Relaxed structures: Rh3Bi on amorphous SiO2

The learned potential PET-MAD made the oxide and the electrode by melting and quenching. DFT then relaxed the atoms toward forces of 0.1 eV/Å.

A periodic stack of oxide and electrode (Bi16O68Rh47Si34), relaxed in r2SCAN:
165
Lattice="10.5 0 0 0 10.5 0 0 0 24.975" pbc="T T T"
Si 6.685 5.247 0.26
Si 3.939 6.385 0.412
O 9.082 3.03 0.458
O 3.061 5.061 0.802
O 5.446 6.056 0.846
Si 4.124 0.69 0.894
Si 0.435 7.55 0.909
O 5.472 10.249 0.856
O 8.056 10.438 0.929
O 0.697 5.955 1.007
O 9.32 7.739 0.976
O 3.517 7.704 1.215
O 2.844 10.268 1.231
O 1.014 3.281 1.28
O 7.879 5.428 1.349
Si 1.649 4.773 1.542
Si 10.02 2.782 1.754
O 4.23 1.84 2.048
Si 8.485 6.779 1.983
Si 2.767 8.87 2.023
O 1.209 8.39 2.081
O 9.873 1.221 2.278
Si 8.376 0.526 2.398
O 7.428 1.802 2.663
O 7.279 7.603 2.668
O 9.531 3.762 2.944
O 9.615 6.487 3.094
O 1.745 4.825 3.161
O 5.73 3.665 3.384
O 3.541 9.205 3.43
Si 4.535 2.495 3.515
O 8.028 9.934 3.572
O 3.526 6.708 3.868
Si 6.835 2.56 3.961
Si 7.386 8.482 4.022
O 3.157 2.906 4.26
Si 4.214 8.117 4.444
O 5.569 1.6 4.481
Si 1.952 3.965 4.524
Si 9.514 3.79 4.564
O 5.827 8.417 4.606
Si 9.74 6.732 4.676
O 8.099 2.993 4.913
O 0.531 3.249 4.956
O 0.8 7.142 5
O 8.529 7.805 5.017
Si 2.389 6.685 5.114
O 9.393 5.252 5.271
O 2.352 5.125 5.613
O 3.279 7.918 5.83
Bi 4.713 10.163 8.135
Bi 4.602 5.978 8.438
Bi 2.249 2.057 8.533
Bi 7.026 2.503 8.589
Bi 0.721 9.062 8.573
Bi 0.562 5.399 8.662
Bi 7.743 7.625 9.047
Rh 2.377 7.165 9.755
Rh 3.073 4.242 9.854
Rh 8.68 4.375 9.888
Rh 6.601 0.129 9.961
Rh 5.2 8.225 9.981
Rh 2.928 9.791 10.077
Rh 5.757 4.13 10.246
Rh 0.683 0.777 10.281
Rh 4.369 1.751 10.289
Rh 9.139 9.646 10.318
Rh 8.745 1.715 10.488
Rh 0.574 3.412 10.509
Rh 9.955 6.914 10.599
Rh 4.348 6.097 11.245
Rh 7.338 6.136 11.325
Rh 0.862 8.956 11.528
Rh 1.63 5.576 11.591
Rh 7.12 8.818 11.732
Rh 4.914 10.12 11.892
Rh 7.539 3.431 12.095
Rh 2.52 0.681 12.209
Rh 2.821 3.387 12.275
Rh 9.601 5.076 12.34
Rh 3.317 8.233 12.291
Rh 7.178 0.932 12.536
Bi 0.012 1.937 12.746
Rh 5.208 4.312 12.817
Rh 9.327 9.87 12.992
Rh 4.688 1.861 13.072
Rh 5.707 7.051 13.17
Rh 0.597 7.097 13.312
Rh 8.467 7.45 13.435
Rh 3.209 5.996 13.615
Rh 1.021 4.4 13.943
Rh 7.476 5.176 13.941
Rh 1.622 9.37 13.961
Rh 6.275 9.441 14.122
Rh 2.355 2.047 14.486
Rh 6.519 2.816 14.581
Rh 9.177 3.239 14.641
Rh 3.928 10.416 14.58
Rh 4.212 7.934 15.072
Rh 0.142 0.687 15.189
Rh 5.347 5.384 15.342
Rh 9.666 5.859 15.271
Rh 9.968 8.575 15.287
Bi 7.952 0.604 15.42
Rh 2.913 4.42 15.691
Rh 1.685 7.1 15.665
Bi 7.057 7.603 15.931
Bi 4.455 2.232 16.191
Bi 0.645 3.159 16.517
Bi 7.581 4.316 16.642
Bi 2.144 9.73 16.608
Bi 3.752 6.389 17.331
Bi 10.311 7.084 17.517
O 7.613 10.261 19.147
O 9.507 1.631 19.423
O 1.895 1.927 19.602
O 6.774 7.43 19.6
O 4.512 2.671 19.848
O 7.066 2.442 19.859
Si 8.044 1.149 19.985
Si 7.164 8.947 20.048
O 1.493 5.833 20.141
Si 0.367 2.01 20.223
O 5.956 4.897 20.27
Si 5.852 3.285 20.542
Si 3.16 2.244 20.618
O 0.198 3.535 20.826
Si 6.582 6.3 20.825
O 6.109 9.644 21.128
Si 1.419 4.544 21.206
O 8.313 8.77 21.235
O 0.441 0.872 21.349
O 2.701 3.586 21.42
Si 1.719 6.866 21.425
O 3.205 7.456 21.379
O 8.023 5.862 21.464
O 8.038 0.789 21.601
O 3.504 1.044 21.656
O 0.747 8.108 21.762
O 5.662 7.072 21.93
Si 7.438 9.852 22.129
O 5.703 3.048 22.161
O 1.45 5.603 22.47
Si 4.29 7.704 22.552
Si 0.397 0.667 22.926
O 8.076 3.022 23.004
Si 8.582 5.939 22.991
O 4.134 9.284 23.013
Si 3.389 0.245 23.065
Si 10.456 8.378 23.159
O 9.252 7.352 23.259
O 9.901 9.918 23.253
O 1.817 0.09 23.397
O 0.034 2.119 23.549
Si 6.567 2.819 23.511
O 9.667 4.802 23.475
O 7.114 9.484 23.663
O 3.912 6.76 23.815
Si 9.41 3.245 23.862
O 7.247 5.905 23.885
O 6.531 1.346 24.117
O 3.916 1.165 24.32
O 0.924 8.098 24.439
O 6.205 3.768 24.779
Si 6.791 10.483 24.911

A periodic stack of oxide and electrode (Bi16O68Rh47Si34), relaxed in r2SCAN:
165
Lattice="10.5 0 0 0 10.5 0 0 0 27.1131" pbc="T T T"
O 5.006 6.217 0.276
Si 3.305 9.355 0.37
Si 4.89 4.652 0.664
O 9.084 4.822 0.695
O 6.413 4.112 0.755
Si 10.494 5.64 0.839
Si 5.641 7.542 0.958
O 1.308 4.719 1.083
O 7.129 0.161 1.173
O 4.425 8.568 1.23
O 2.64 10.441 1.347
Si 7.862 4.084 1.491
O 8.268 2.538 1.644
O 2.141 2.442 1.945
O 3.913 4.492 1.956
Si 2.349 4.031 2.116
O 10.305 6.593 2.128
Si 7.912 1.086 2.24
O 6.493 7.108 2.265
O 9.297 0.361 2.6
Si 2.44 0.977 2.55
O 7.599 4.784 2.937
O 1.259 0.409 3.479
O 3.72 1.139 3.536
O 6.985 1.269 3.545
Si 7.136 6.242 3.478
O 1.989 4.487 3.618
Si 10.056 7.14 3.622
O 10.371 8.701 3.606
Si 10.303 10.283 3.712
O 8.497 6.922 4.054
O 4.656 8.419 4.185
O 5.958 6.102 4.604
O 10.421 2.71 4.71
O 0.624 6.48 4.65
Si 1.863 5.472 4.885
Si 6.675 1.213 5.126
Si 3.803 1.341 5.145
O 3.292 6.213 5.137
Si 4.694 7.017 5.071
O 9.78 0.178 5.198
O 5.276 2.004 5.432
O 6.396 10.146 5.528
Si 5.003 9.3 5.552
Si 9.572 1.694 5.731
O 2.534 2.178 5.681
O 3.819 10.367 5.849
O 7.964 1.871 5.901
Si 1.104 2.918 5.878
O 1.457 4.481 6.12
O 5.016 7.907 6.448
O 0.112 2.112 6.96
Bi 6.722 2.519 9.201
Bi 3.655 0.429 9.252
Bi 0.402 4.082 9.516
Bi 6.047 6.483 9.489
Bi 10.142 8.112 9.814
Rh 3.971 8.296 10.098
Rh 6.155 0.27 10.61
Rh 1.692 1.863 10.618
Rh 8.48 4.238 10.726
Rh 1.741 9.674 10.729
Rh 8.158 6.803 11.088
Rh 8.38 1.625 11.184
Rh 5.976 4.197 11.2
Rh 4.212 2.2 11.342
Rh 2.354 4.365 11.35
Rh 2.099 7.193 11.398
Rh 8.282 9.513 11.429
Rh 4.288 6.031 11.514
Rh 5.996 8.194 11.712
Rh 0.023 5.748 11.756
Rh 0.049 0.611 12.083
Rh 10.276 3.15 12.121
Rh 4.249 10.032 12.084
Rh 10.432 8.405 12.483
Bi 6.708 2.263 13.115
Rh 1.984 2.405 13.191
Rh 4.289 4.048 13.262
Rh 8.585 5.042 13.255
Rh 6.154 5.936 13.34
Rh 2.17 5.72 13.544
Rh 4.061 7.777 13.459
Rh 8.031 7.875 13.483
Bi 1.981 9.852 13.507
Rh 6.288 10.004 13.774
Rh 8.859 10.324 13.79
Rh 4.218 1.364 13.864
Rh 0.409 4.112 14.424
Rh 10.355 6.748 14.479
Rh 10.295 1.611 14.74
Rh 6.35 3.959 15.222
Rh 5.893 7.792 15.242
Rh 4.238 5.737 15.255
Rh 2.256 7.628 15.312
Rh 2.883 3.506 15.389
Rh 7.984 6.233 15.447
Rh 4.115 9.726 15.418
Rh 0.204 9.279 15.454
Rh 7.497 1.264 15.573
Rh 2.137 1.035 15.758
Rh 8.025 8.988 15.933
Bi 8.947 3.674 16.211
Rh 4.878 1.709 16.285
Bi 1.376 5.547 16.696
Bi 9.52 0.449 17.19
Rh 6.099 5.902 17.185
Rh 4.165 7.613 17.179
Bi 5.905 9.86 17.441
Bi 2.112 9.38 17.495
Rh 3.775 4.822 17.715
Bi 8.386 7.155 17.871
Bi 2.89 2.313 17.999
Bi 6.201 3.341 18.018
Bi 4.832 6.498 19.493
O 10.356 8.65 19.883
O 0.654 3.203 20.487
O 0.198 5.981 20.647
O 1.438 0.483 20.84
Si 0.4 9.713 21.046
Si 10.205 7.467 21.067
Si 0.073 4.498 21.321
Si 1.329 2.032 21.439
O 9.025 4.188 21.59
O 9.537 10.374 21.626
O 8.72 7.343 21.733
O 2.671 2.787 22.006
O 0.702 8.4 22.041
O 6.482 4.019 22.241
O 3.542 8.122 22.412
O 6.36 8.469 22.447
O 8.145 1.816 22.485
Si 7.98 3.404 22.522
O 0.314 1.859 22.711
O 0.91 4.576 22.72
Si 9.469 0.958 22.812
O 3.322 5.483 22.76
Si 7.672 7.632 22.941
Si 2.448 4.114 22.972
Si 4.923 8.594 23.197
Si 3.293 6.915 23.543
O 7.048 6.297 23.582
Si 6.611 4.773 23.72
O 4.803 10.093 23.763
O 7.983 3.931 24.09
O 8.428 8.4 24.135
O 9.456 0.3 24.265
O 4.669 7.407 24.337
O 2.808 3.623 24.464
O 5.335 4.476 24.626
O 2.076 6.908 24.61
O 4.723 1.887 24.959
Si 9.384 9.368 25
Si 4.966 0.318 25.195
Si 4.246 3.399 25.166
O 0.344 8.736 25.177
O 6.463 0.094 25.75
Si 1.252 7.587 25.845
O 3.918 10.177 26.236
O 8.785 9.636 26.475
O 0.31 6.504 26.611
O 4.081 3.751 26.716
O 2.238 8.276 26.927
Si 7.249 9.806 26.923
O 6.657 8.311 27.082

A periodic stack of oxide and electrode (Bi16O68Rh47Si34), relaxed in r2SCAN:
165
Lattice="10.5 0 0 0 10.5 0 0 0 27.7239" pbc="T T T"
O 5.19 1.94 0.14
O 8.164 8.825 0.796
Si 9.552 7.989 0.898
O 3.114 0.718 1.138
Si 6.675 9.343 1.09
Si 5.762 1.78 1.641
O 0.029 9.074 1.55
O 6.535 0.362 1.737
O 9.785 6.638 1.8
O 6.165 8.193 2.083
O 6.394 3.212 2.19
O 0.949 0.774 2.328
O 1.924 6.463 2.404
O 4.117 4.829 2.48
Si 2.532 1.119 2.631
O 4.465 2.057 2.709
Si 10.488 10.1 2.777
Si 0.385 6.085 2.879
Si 5.019 3.61 3.053
O 0.334 4.476 3.077
Si 3.29 6.062 3.198
O 9.026 0.193 3.257
O 2.123 2.572 3.327
O 4.322 7.266 3.49
Si 5.846 7.798 3.589
O 3.095 0.011 3.709
Si 0.785 3.222 4.013
O 0.579 9.355 4.083
O 9.913 2.397 4.293
O 0.016 6.711 4.324
O 6.826 6.709 4.337
O 6.063 9.149 4.466
Si 8.946 1.128 4.61
O 5.23 3.886 4.609
O 2.78 5.641 4.651
O 7.399 1.555 4.993
Si 3.384 10.486 5.307
O 4.515 1.182 5.451
O 1.356 3.622 5.494
Si 0.476 9.766 5.644
O 9.693 0.275 5.805
Si 7.171 6.562 5.947
Si 10.379 6.83 5.927
O 1.897 0.006 6.024
Si 6.064 1.414 5.983
Si 2.224 4.905 5.956
O 4.128 9.216 6.056
Si 5.767 9.163 6.075
Si 5.206 4.149 6.218
O 8.784 6.459 6.242
O 0.181 8.362 6.417
O 6.298 5.312 6.516
O 1.071 5.898 6.611
O 3.654 4.481 6.707
O 6.506 7.867 6.694
O 6.375 0.009 6.753
O 5.863 2.784 6.844
Bi 4.864 10.054 9.74
Bi 0.578 6.2 10.12
Bi 1.081 9.684 10.196
Bi 3.927 6.725 10.32
Bi 8.016 10.014 10.543
Bi 7.707 6.542 10.574
Bi 9.409 2.92 10.71
Bi 5.745 3.043 10.896
Rh 3.37 9.017 11.607
Rh 9.835 8.219 11.701
Rh 1.293 3.942 11.797
Rh 5.97 8.462 11.768
Rh 10.081 0.541 12.054
Rh 5.5 5.504 12.12
Rh 5.09 0.674 12.161
Rh 1.819 6.904 12.38
Bi 2.409 1.478 12.505
Rh 7.569 1.689 12.493
Rh 7.721 4.318 12.539
Rh 9.996 5.619 12.574
Rh 1.379 9.415 13.133
Rh 7.667 6.953 13.22
Rh 7.971 9.676 13.271
Rh 9.921 3.012 13.395
Bi 3.236 4.806 13.371
Rh 4.237 7.338 13.458
Rh 5.364 2.972 13.629
Rh 3.869 10.001 14.111
Bi 10.003 7.905 14.508
Rh 6.124 8.587 14.535
Rh 6.215 5.251 14.744
Rh 6.169 0.712 14.769
Rh 1.784 2.93 14.814
Rh 8.861 5.187 14.801
Bi 9.442 0.794 14.919
Rh 7.644 2.876 14.963
Rh 1.03 5.689 14.961
Rh 1.603 0.266 15.274
Rh 2.486 8.157 15.257
Rh 3.784 1.534 15.821
Rh 3.999 4.21 15.86
Rh 4.663 6.901 15.998
Rh 10.101 3.407 16.091
Rh 7.692 7.062 16.079
Rh 7.692 9.717 16.42
Rh 4.861 9.631 16.483
Rh 5.841 2.603 16.942
Rh 7.694 4.469 17.035
Rh 0.778 7.863 17.139
Rh 1.734 4.519 17.215
Rh 9.865 5.824 17.193
Rh 10.338 10.255 17.232
Rh 8.355 1.785 17.322
Rh 1.539 1.856 17.309
Rh 2.457 9.801 17.405
Rh 5.439 5.205 17.755
Rh 6.215 7.743 17.976
Rh 8.826 8.119 18.064
Bi 3.022 6.778 18.185
Bi 6.335 0.402 18.483
Bi 3.674 3.063 18.534
Bi 9.985 3.505 18.776
Rh 4.303 9.087 18.991
O 9.392 9.12 20.258
O 1.833 8.523 20.975
Si 0.343 9.146 21.13
O 7.386 7.617 21.158
O 0.586 0.239 21.278
O 4.625 8.242 21.413
O 2.996 6.253 21.612
Si 8.548 8.657 21.628
O 5.554 5.766 21.801
Si 3.047 7.857 21.818
Si 5.956 7.343 21.893
O 1.284 2.564 22.228
O 3.579 3.887 22.429
O 10.025 8.35 22.351
Si 4.109 5.403 22.453
Si 0.778 1.083 22.618
O 7.791 9.607 22.74
Si 2.159 3.561 23.155
O 2.865 8.142 23.411
O 1.323 4.911 23.531
O 6.215 7.717 23.457
O 1.731 0.292 23.719
O 9.986 1.014 23.656
O 4.165 5.961 23.989
Si 7.106 8.927 24.073
O 2.488 2.83 24.55
Si 3.39 7.23 24.665
Si 0.479 0.324 24.804
O 10.225 6.567 24.846
O 6.101 9.877 24.924
Si 0.989 5.556 25
O 8.245 8.318 25.053
O 0.112 9.352 25.333
O 2.186 6.54 25.502
Si 9.752 7.971 25.539
O 4.234 8.161 25.677
Si 1.646 2.8 25.932
O 0.707 1.452 25.962
O 0.861 4.245 26.004
Si 5 9.531 26.085
O 3.925 0.233 26.335
O 2.75 2.588 27.087
O 9.881 7.609 27.104
Si 3.708 1.352 27.503
O 5.798 9.305 27.468
